Relaxed structures: I4/m Ti4O5(001) on Fm-3m Cu(111)

2 cells of Ti4O5(001) on 15 of Cu(111), with [1-10] along [3-41]; the film is strained by −0.5% and −4.3% in the plane and +1.6% along its normal. The learned potential PET-MAD placed the film on the substrate, for up to three pairs of terminations. DFT then relaxed up to 6 Å on each side of the interface, with the rest of the substrate held and the rest of the film rigid, and the same atoms of each slab alone.

The interface (90 Cu, 60 O and 48 Ti atoms), relaxed in r2SCAN+rVV10:
198
Lattice="-2.5239 8.7432 0 -8.8338 -2.1858 0 0 0 38.4" pbc="T T F"
Cu -7.571 -1.462 7.433
Cu -8.833 0.724 7.433
Cu -6.309 0.724 7.433
Cu -3.785 0.724 7.433
Cu -1.261 0.724 7.433
Cu -10.095 2.909 7.433
Cu -7.571 2.909 7.433
Cu -5.047 2.909 7.433
Cu -2.523 2.909 7.433
Cu -8.833 5.095 7.433
Cu -6.309 5.095 7.433
Cu -3.785 5.095 7.433
Cu -7.571 7.281 7.433
Cu -5.047 7.281 7.433
Cu -2.523 7.281 7.433
Cu -8.834 -0.734 9.46
Cu -6.31 -0.734 9.46
Cu -3.786 -0.734 9.46
Cu -7.572 1.452 9.46
Cu -5.048 1.452 9.46
Cu -2.524 1.452 9.46
Cu -8.834 3.638 9.46
Cu -6.31 3.638 9.46
Cu -3.786 3.638 9.46
Cu -1.262 3.638 9.46
Cu -10.096 5.823 9.46
Cu -7.572 5.824 9.46
Cu -5.048 5.824 9.46
Cu -2.524 5.824 9.46
Cu -3.786 8.009 9.46
Cu -8.829 -2.184 11.493
Cu -7.567 0.002 11.493
Cu -5.043 0.002 11.493
Cu -2.519 0.002 11.493
Cu -8.829 2.188 11.493
Cu -6.305 2.188 11.493
Cu -3.781 2.188 11.493
Cu -1.257 2.188 11.493
Cu -10.091 4.374 11.493
Cu -7.567 4.374 11.493
Cu -5.043 4.374 11.493
Cu -2.519 4.374 11.493
Cu -8.829 6.559 11.493
Cu -6.305 6.559 11.493
Cu -3.781 6.559 11.493
Cu -7.562 -1.472 13.546
Cu -8.813 0.712 13.548
Cu -6.301 0.722 13.519
Cu -3.761 0.725 13.521
Cu -1.236 0.716 13.546
Cu -5.038 2.924 13.514
Cu -2.498 2.902 13.53
Cu -6.294 5.098 13.523
Cu -3.762 5.098 13.528
Cu -7.553 7.28 13.53
Cu -5.021 7.285 13.537
Cu -10.072 2.909 13.553
Cu -7.569 2.908 13.551
Cu -8.82 5.085 13.558
Cu -2.502 7.279 13.552
Cu -6.294 -0.735 15.545
Cu -5.029 1.465 15.498
Cu -3.761 3.637 15.532
Cu -8.809 -0.75 15.617
Cu -3.749 -0.735 15.555
Cu -7.554 1.444 15.587
Cu -2.489 1.437 15.577
Cu -6.306 3.645 15.556
Cu -1.227 3.627 15.574
Cu -10.072 5.809 15.61
Cu -7.538 5.814 15.562
Cu -5.026 5.818 15.554
Cu -2.501 5.821 15.586
Cu -3.752 8.013 15.604
Cu -8.826 3.63 15.662
Cu -5 0.033 17.523
Cu -3.761 2.162 17.538
Cu -6.258 2.186 17.577
Cu -5.025 4.342 17.575
Cu -2.496 4.334 17.59
Cu -3.783 6.535 17.611
Cu -8.754 6.553 17.578
Cu -6.269 6.559 17.63
Cu -7.507 -0.016 17.661
Cu -2.49 -0.011 17.676
Cu -8.783 2.144 17.728
Cu -1.24 2.176 17.664
Cu -7.538 4.365 17.675
Cu -11.315 6.547 17.745
Cu -10.101 4.356 17.759
Ti -4.699 -0.825 19.841
Ti -3.904 3.089 19.842
Ti -8.82 -0.063 19.948
Ti -1.523 4.676 19.922
Ti -5.606 5.407 19.895
Ti -9.571 6.344 19.924
Ti -6.478 1.518 19.96
Ti -3.329 7.013 20.045
O -6.759 -0.449 20.238
O -3.588 5.043 20.262
O -0.162 0.19 20.518
O -4.503 1.131 20.496
O -8.426 1.841 20.487
O -1.981 2.796 20.505
O -5.814 3.464 20.512
O -10.144 4.426 20.505
O -7.639 6.053 20.511
O -5.285 7.326 20.494
O -8.862 0.063 22.413
O -2.355 0.642 22.447
O -6.333 1.512 22.376
O -5.7 5.527 22.419
O -3.179 6.973 22.366
O -4.692 -0.924 22.527
Ti -0.361 0.292 22.524
Ti -4.361 1.041 22.458
Ti -2.092 2.6 22.471
O -4.048 3.066 22.531
Ti -6.03 3.571 22.501
O -8.026 3.916 22.455
Ti -10.031 4.32 22.496
O -1.536 4.541 22.503
Ti -7.761 5.876 22.469
O -9.724 6.35 22.516
Ti -5.159 7.429 22.545
Ti -8.305 1.963 22.55
Ti -6.527 1.501 24.435
Ti -3.369 6.963 24.433
O -6.785 -0.429 24.532
Ti -8.726 -0.054 24.483
O -4.428 1.144 24.523
O -1.915 2.535 24.495
O -10.101 4.424 24.537
O -3.628 5.031 24.531
Ti -5.566 5.411 24.487
O -7.59 5.816 24.495
Ti -4.839 -0.836 24.595
O -0.296 0.155 24.617
O -8.505 2.017 24.644
Ti -3.884 3.093 24.635
O -5.976 3.434 24.609
Ti -1.68 4.627 24.58
Ti -9.559 6.379 24.632
O -5.35 7.481 24.644
Ti -2.135 2.629 26.508
Ti -7.814 5.908 26.508
O -8.908 0.041 26.599
O -2.389 0.673 26.61
Ti -4.329 1.113 26.557
O -6.354 1.446 26.552
O -8.068 3.951 26.61
Ti -10.008 4.392 26.557
O -5.753 5.505 26.599
O -3.2 6.911 26.552
O -4.704 -0.889 26.704
Ti -0.456 0.22 26.705
Ti -8.305 1.998 26.746
O -4.099 3.163 26.749
Ti -6.135 3.499 26.705
O -1.549 4.575 26.704
O -9.778 6.442 26.749
Ti -5.15 7.463 26.746
O -1.972 2.592 28.617
O -7.651 5.87 28.617
O -6.836 -0.37 28.746
O -4.509 1.189 28.692
Ti -6.585 1.585 28.661
O -8.534 2.213 28.732
O -10.188 4.468 28.692
O -3.681 5.094 28.746
Ti -3.43 7.05 28.661
O -5.379 7.677 28.732
Ti -8.788 0.114 28.779
O -0.333 0.278 28.752
O -6.012 3.557 28.752
Ti -5.633 5.578 28.779
Ti -4.89 -0.821 28.853
Ti -3.919 3.14 28.869
Ti -1.735 4.643 28.853
Ti -9.598 6.419 28.869
Ti -0.361 0.405 30.686
Ti -4.46 1.149 30.674
Ti -8.417 2.024 30.66
Ti -2.169 2.787 30.652
Ti -6.039 3.684 30.686
Ti -10.139 4.427 30.674
Ti -7.848 6.066 30.652
Ti -5.262 7.488 30.66
O -6.424 1.684 30.824
O -3.269 7.149 30.824
O -8.937 0.141 30.909
O -5.782 5.605 30.909
O -4.73 -0.784 30.972
O -2.42 0.747 30.982
O -4.152 3.152 30.983
O -8.099 4.026 30.982
O -1.575 4.681 30.972
O -9.831 6.43 30.983

The strained slab of I4/m Ti4O5(001) alone (60 O and 48 Ti atoms), relaxed in r2SCAN+rVV10:
108
Lattice="-2.5239 8.7432 0 -8.8338 -2.1858 0 0 0 24" pbc="T T F"
O -6.764 -0.293 6.506
O -3.609 5.172 6.506
O -4.482 1.302 6.646
O -1.863 2.734 6.583
O -10.161 4.581 6.646
O -7.542 6.013 6.583
O -0.197 0.299 6.745
O -8.456 2.118 6.694
O -5.875 3.578 6.745
O -5.301 7.583 6.694
Ti -4.725 -0.681 6.892
Ti -8.804 0.088 6.908
Ti -6.511 1.691 6.921
Ti -3.8 3.176 6.887
Ti -1.57 4.784 6.892
Ti -5.649 5.553 6.908
Ti -9.479 6.455 6.887
Ti -3.356 7.155 6.921
Ti -4.274 1.199 8.706
Ti -2.059 2.748 8.675
Ti -9.953 4.477 8.706
Ti -7.738 6.027 8.675
Ti -0.409 0.341 8.815
Ti -8.257 2.151 8.824
Ti -6.088 3.619 8.816
Ti -5.102 7.615 8.823
O -4.651 -0.783 8.91
O -8.827 0.171 8.884
O -2.344 0.818 8.873
O -6.296 1.519 8.882
O -4.045 3.25 8.906
O -8.024 4.097 8.873
O -1.496 4.682 8.91
O -5.673 5.635 8.884
O -9.724 6.529 8.906
O -3.141 6.984 8.883
O -1.894 2.732 10.833
O -7.573 6.01 10.833
O -6.762 -0.322 10.949
Ti -8.72 0.104 10.945
O -4.437 1.292 10.878
Ti -6.514 1.618 10.909
O -10.116 4.57 10.878
O -3.607 5.143 10.949
Ti -5.565 5.568 10.945
Ti -3.359 7.082 10.909
Ti -4.805 -0.681 11.042
O -0.26 0.298 10.972
O -8.478 2.161 10.989
O -5.939 3.577 10.972
Ti -1.651 4.784 11.042
O -5.322 7.626 10.989
Ti -3.858 3.211 11.085
Ti -9.536 6.49 11.086
O -6.328 1.591 12.948
Ti -2.108 2.774 12.903
Ti -7.787 6.052 12.903
O -3.173 7.055 12.948
O -8.881 0.186 12.994
O -2.363 0.817 13.005
Ti -4.302 1.258 12.952
O -8.041 4.096 13.005
Ti -9.981 4.536 12.952
O -5.726 5.65 12.994
O -4.677 -0.745 13.099
Ti -0.429 0.365 13.1
Ti -8.278 2.143 13.141
O -4.072 3.308 13.144
Ti -6.108 3.644 13.1
O -1.522 4.72 13.099
O -9.751 6.586 13.144
Ti -5.123 7.608 13.141
O -1.945 2.737 15.012
O -7.624 6.015 15.012
O -6.809 -0.226 15.141
O -0.306 0.423 15.147
O -4.482 1.334 15.087
Ti -6.558 1.73 15.056
O -8.507 2.358 15.127
O -5.985 3.702 15.147
O -10.161 4.613 15.087
O -3.654 5.239 15.141
Ti -3.403 7.194 15.056
O -5.352 7.822 15.127
Ti -4.863 -0.677 15.248
Ti -8.761 0.259 15.174
Ti -1.709 4.788 15.248
Ti -5.606 5.723 15.174
Ti -3.892 3.285 15.264
Ti -9.571 6.564 15.264
Ti -2.142 2.932 17.047
Ti -7.821 6.211 17.047
Ti -0.334 0.55 17.081
Ti -4.433 1.293 17.069
Ti -8.39 2.168 17.056
Ti -6.013 3.829 17.081
Ti -10.112 4.572 17.069
Ti -5.235 7.633 17.056
O -6.397 1.829 17.219
O -3.243 7.293 17.219
O -8.91 0.286 17.304
O -5.755 5.75 17.304
O -4.703 -0.639 17.367
O -2.393 0.892 17.377
O -4.125 3.296 17.378
O -8.072 4.171 17.377
O -1.548 4.825 17.367
O -9.804 6.575 17.378
